Relaxed crystal structures

ScRh3Si7 (R-3c), relaxed in r2SCAN:
{"group": "R-3c", "cell": {"a": 7.527, "c": 19.626}, "sites": [["Sc", "6b", 0, 0, 0], ["Rh", "18e", 0.3227, 0, 0.25], ["Si", "6a", 0, 0, 0.25], ["Si", "36f", 0.0115, 0.2016, 0.1366]]}

Rh3Si2 (P-3m1), relaxed in r2SCAN:
{"group": "P-3m1", "cell": {"a": 3.97, "c": 5.048}, "sites": [["Rh", "1a", 0, 0, 0], ["Rh", "2d", "1/3", "2/3", 0.6739], ["Si", "2d", "1/3", "2/3", 0.1986]]}

ScRh6Si4 (P-6m2), relaxed in r2SCAN:
{"group": "P-6m2", "cell": {"a": 6.953, "c": 3.696}, "sites": [["Sc", "1a", 0, 0, 0], ["Rh", "3j", 0.5331, 0.4669, 0], ["Rh", "3k", 0.1959, 0.8041, 0.5], ["Si", "3k", 0.8022, 0.1978, 0.5], ["Si", "1c", "1/3", "2/3", 0]]}
